Relaxed structures from a DFT study of interstitial F in amorphous In-Ga-Zn oxide (In:Ga:Zn = 2:1:1)

They can include metastable forms and reference structures, such as a clean host or a free molecule. Learned potentials proposed many of the starting structures, and made any amorphous part.

A periodic cell (FGa18In36O99Zn18, charge -1), relaxed in r2SCAN:
172
Lattice="12.999 0 0 0 12.999 0 0 0 12.999" pbc="T T T"
Zn 0.837 1.054 0.111
In 6.606 0.475 0.169
In 10.335 4.585 0.158
O 7.809 7.086 0.169
O 1.409 2.862 0.32
O 9.574 9.463 0.429
O 7.911 11.842 0.397
O 0.612 10.246 0.479
O 10.949 12.349 0.565
In 3.483 2.492 0.686
In 0.547 4.677 0.753
In 2.325 11.62 0.893
In 10.492 1.314 0.965
In 6.529 3.646 0.968
O 8.505 4.678 1.024
O 4.557 4.329 1.137
In 12.929 8.183 1.112
O 5.386 1.627 1.369
O 11.709 3.259 1.366
O 12.138 6.17 1.421
Zn 5.581 10.68 1.644
Zn 3.64 8.024 1.654
O 0.697 12.8 1.691
O 8.463 1.058 1.766
Ga 8.1 6.324 1.794
O 1.796 7.709 1.935
In 12.156 11.253 1.863
O 3.907 11.798 2.171
Ga 8.342 12.17 2.197
O 7.429 9.066 2.337
In 9.567 9.148 2.523
O 11.744 9.218 2.45
O 1.579 4.807 2.692
O 9.558 6.95 2.685
O 2.989 1.944 2.784
O 4.712 9.154 2.772
O 6.62 11.93 2.811
O 6.588 6.447 2.88
O 9.809 11.328 2.886
Zn 4.799 0.608 3.005
O 10.999 1.204 3.027
O 7.144 3.766 3.021
Zn 1.458 0.701 3.18
Ga 11.856 2.818 3.162
In 11.324 6.119 3.351
Ga 1.696 6.554 3.368
Ga 6.205 8.229 3.475
In 8.058 2.018 3.6
Ga 2.117 3.342 3.661
Zn 3.745 10.697 3.784
O 0.47 2.383 3.973
O 11.065 4.191 4.008
O 12.516 11.362 4.007
Ga 6.797 5.126 4.209
O 0.089 6.835 4.184
O 6.158 1.348 4.343
O 3.126 6.874 4.416
In 10.714 12.646 4.437
O 8.616 0.158 4.648
O 9.866 8.871 4.609
Zn 11.655 9.688 4.734
O 2.431 9.806 4.801
O 4.583 12.189 4.765
O 1.936 0.013 4.854
In 6.657 12.221 5.003
O 5.698 7.885 5.205
O 9.006 2.823 5.295
O 2.72 3.753 5.305
O 5.47 4.528 5.312
O 7.973 5.917 5.424
Zn 3.73 5.385 5.456
Zn 9.276 7.278 5.453
In 1.088 11.221 5.5
Zn 5.512 2.628 5.628
O 7.252 10.283 5.633
O 10.956 6.296 5.685
Zn 0.036 1.909 5.876
In 3.635 8.393 5.879
Zn 9.079 10.087 5.945
Ga 3.441 0.002 5.951
In 10.308 4.287 6.008
Ga 12.668 7.018 5.987
O 10.564 11.184 5.961
O 11.664 0.593 6.078
O 12.654 8.828 6.15
In 8.432 1.261 6.514
Zn 6.517 6.705 6.592
O 4.249 1.479 6.731
O 4.656 9.939 6.944
Zn 2.687 2.752 6.955
O 11.964 3.353 7.022
O 0.75 6.149 7.146
O 3.856 6.499 7.13
O 6.988 12.803 7.078
O 6.838 2.491 7.209
Ga 6.418 9.754 7.177
O 2.651 11.903 7.184
O 1.257 1.588 7.263
F 9.183 8.478 7.286
O 0.064 11.371 7.331
Ga 11.32 12.162 7.389
O 9.179 4.489 7.753
O 2.318 8.844 7.769
Zn 0.445 9.468 7.792
O 9.784 0.535 7.871
O 6.632 8.095 8
Zn 11.296 1.875 8.143
Ga 7.46 3.946 8.09
O 6.398 5.4 8.053
In 5.658 0.939 8.421
O 2.568 4.139 8.369
In 0.129 4.601 8.405
In 4.524 4.836 8.516
In 2.299 6.913 8.539
In 1.268 12.923 8.505
In 3.5 10.489 8.583
O 7.324 10.508 8.681
O 10.343 10.98 8.651
In 8.581 12.181 8.933
O 12.173 0.24 9.004
O 11.312 5.432 9.161
O 4.996 2.852 9.288
O 4.775 12.113 9.291
In 8.307 8.684 9.364
Ga 9.746 4.491 9.546
Zn 5.485 7.567 9.579
O 12.861 9.078 9.561
O 7.309 0.586 9.814
O 2.556 0.961 9.821
O 10.487 2.739 9.753
Ga 11.222 9.83 9.756
O 0.536 3.196 9.876
O 7.917 3.656 9.887
O 0.858 6.239 9.89
O 1.899 11.31 9.881
O 4.046 6.282 9.999
O 10.226 8.338 10.145
In 2.59 2.944 10.163
O 4.812 9.415 10.166
O 7.168 7.432 10.578
In 6.178 11.058 10.644
In 11.604 6.764 10.668
Ga 11.596 12.79 10.702
In 8.697 1.875 10.824
Zn 5.914 3.242 10.95
O 9.733 12.894 10.88
O 2.39 8.423 11.069
O 8.108 10.218 11.112
In 3.44 12.566 11.052
In 12.029 2.912 11.206
O 9.48 5.509 11.222
O 11.741 10.979 11.178
In 0.937 9.972 11.27
Ga 1.472 6.911 11.487
Ga 7.712 6.042 11.633
O 3.887 3.393 11.696
O 12.433 0.977 11.825
O 5.383 12.553 11.848
Ga 4.057 9.083 11.885
O 12.078 4.849 12.032
O 6.27 4.941 11.98
O 12.856 7.791 12.042
O 3.051 10.671 12.206
O 7.095 2.298 12.269
In 9.669 11.22 12.316
O 10.062 2.573 12.366
In 4.187 5.494 12.384
O 2.058 5.67 12.632
O 2.707 0.475 12.843
O 5.661 9.92 12.811
O 4.31 7.546 12.942
In 7.551 9.1 12.966

A periodic cell (FGa18In36O99Zn18, charge -1), relaxed in HSE06:
172
Lattice="12.999 0 0 0 12.999 0 0 0 12.999" pbc="T T T"
Zn 0.837 1.057 0.109
In 6.592 0.487 0.158
In 10.281 4.472 0.188
O 7.776 7.122 0.158
O 1.386 2.87 0.358
O 9.54 9.491 0.429
O 0.642 10.245 0.437
O 7.92 11.897 0.396
O 10.954 12.335 0.587
In 3.466 2.508 0.676
In 0.558 4.698 0.752
In 2.341 11.636 0.861
In 10.478 1.279 1.002
In 6.505 3.659 0.974
O 8.452 4.716 0.981
O 4.541 4.331 1.098
In 12.959 8.178 1.08
O 5.375 1.636 1.348
O 11.651 3.225 1.385
O 12.211 6.177 1.454
Zn 3.648 8.014 1.648
Zn 5.552 10.691 1.653
O 0.72 12.781 1.684
O 8.477 1.065 1.81
Ga 8.097 6.366 1.776
O 1.802 7.724 1.946
In 12.189 11.241 1.85
O 3.883 11.798 2.171
Ga 8.331 12.177 2.206
O 7.456 9.044 2.353
O 11.749 9.232 2.357
In 9.594 9.149 2.513
O 9.596 6.943 2.625
O 1.589 4.818 2.696
O 2.984 1.96 2.768
O 4.719 9.154 2.768
O 6.61 11.934 2.809
O 6.595 6.453 2.871
O 9.779 11.32 2.903
Zn 4.8 0.617 2.993
O 11.04 1.167 3.039
O 7.164 3.77 3.008
Zn 1.465 0.713 3.175
Ga 11.851 2.798 3.173
In 11.331 6.106 3.339
Ga 1.679 6.566 3.372
Ga 6.208 8.231 3.473
In 8.043 2.021 3.619
Ga 2.114 3.35 3.659
Zn 3.749 10.702 3.792
O 0.471 2.387 3.977
O 11.081 4.186 4.009
O 12.511 11.331 4.006
Ga 6.807 5.132 4.195
O 0.071 6.841 4.184
O 6.154 1.353 4.333
O 3.092 6.881 4.441
In 10.706 12.627 4.434
O 9.887 8.846 4.593
O 8.611 0.158 4.656
Zn 11.646 9.702 4.808
O 2.441 9.818 4.825
O 4.592 12.191 4.77
O 1.962 12.997 4.833
In 6.655 12.233 5.001
O 5.684 7.895 5.193
O 9.03 2.801 5.293
O 2.739 3.743 5.292
O 5.477 4.525 5.278
Zn 3.74 5.383 5.442
O 7.956 5.946 5.408
Zn 9.304 7.264 5.495
In 1.097 11.238 5.483
Zn 5.519 2.63 5.634
O 7.245 10.303 5.639
O 10.96 6.261 5.693
Zn 0.024 1.907 5.89
In 3.642 8.396 5.88
Zn 9.07 10.069 5.906
Ga 3.451 0.003 5.953
In 10.328 4.257 6.005
Ga 12.664 6.995 5.985
O 10.553 11.178 5.962
O 11.661 0.576 6.067
O 12.638 8.793 6.19
In 8.443 1.248 6.515
Zn 6.501 6.712 6.59
O 4.261 1.474 6.733
Zn 2.691 2.752 6.949
O 4.662 9.928 6.958
O 11.96 3.354 7.058
O 0.746 6.103 7.122
O 3.888 6.486 7.123
O 6.981 12.815 7.063
O 1.276 1.563 7.239
O 6.869 2.493 7.197
Ga 6.425 9.771 7.183
O 2.661 11.907 7.183
F 9.188 8.483 7.282
O 0.077 11.369 7.301
Ga 11.331 12.153 7.383
O 9.2 4.474 7.742
O 2.342 8.824 7.779
Zn 0.472 9.465 7.794
O 9.788 0.527 7.867
O 6.404 5.382 8.034
O 6.644 8.113 7.995
Ga 7.477 3.944 8.086
Zn 11.301 1.86 8.164
In 5.685 0.941 8.41
O 2.624 4.116 8.371
In 0.078 4.655 8.451
In 2.323 6.87 8.475
In 1.28 12.921 8.492
In 4.555 4.822 8.552
In 3.508 10.497 8.574
O 7.342 10.523 8.683
O 10.363 10.987 8.663
O 12.188 0.224 9.001
In 8.608 12.181 8.952
O 11.29 5.463 9.246
O 5.058 2.843 9.289
O 4.786 12.118 9.286
In 8.297 8.703 9.37
Ga 9.744 4.469 9.539
Zn 5.496 7.576 9.575
O 12.896 9.164 9.578
O 7.337 0.599 9.79
O 2.54 0.974 9.823
O 10.496 2.732 9.776
O 0.94 6.207 9.826
Ga 11.236 9.834 9.774
O 0.518 3.23 9.883
O 7.959 3.668 9.883
O 1.929 11.33 9.866
O 4.076 6.279 10
In 2.558 2.951 10.148
O 10.206 8.366 10.151
O 4.804 9.417 10.176
O 7.193 7.405 10.537
In 6.164 11.053 10.642
Ga 11.592 12.786 10.695
In 8.688 1.872 10.825
In 11.374 6.716 10.842
O 9.732 12.894 10.88
Zn 5.891 3.236 10.977
In 3.456 12.593 11.032
O 8.076 10.232 11.126
In 12.03 2.896 11.217
O 2.346 8.437 11.154
O 11.713 10.99 11.198
O 9.472 5.518 11.259
In 0.965 10.018 11.251
Ga 1.405 6.908 11.434
Ga 7.687 6.051 11.649
O 3.848 3.402 11.675
O 12.447 0.971 11.805
O 5.396 12.569 11.824
Ga 4.042 9.087 11.889
O 6.249 4.946 11.973
O 12.775 7.711 12.029
O 12.018 4.798 12.088
O 3.078 10.708 12.183
O 7.093 2.304 12.276
In 9.662 11.235 12.323
O 10.043 2.507 12.38
In 4.157 5.507 12.353
O 2.028 5.688 12.598
O 2.71 0.494 12.824
O 5.652 9.931 12.828
O 4.315 7.546 12.932
In 7.535 9.132 12.991
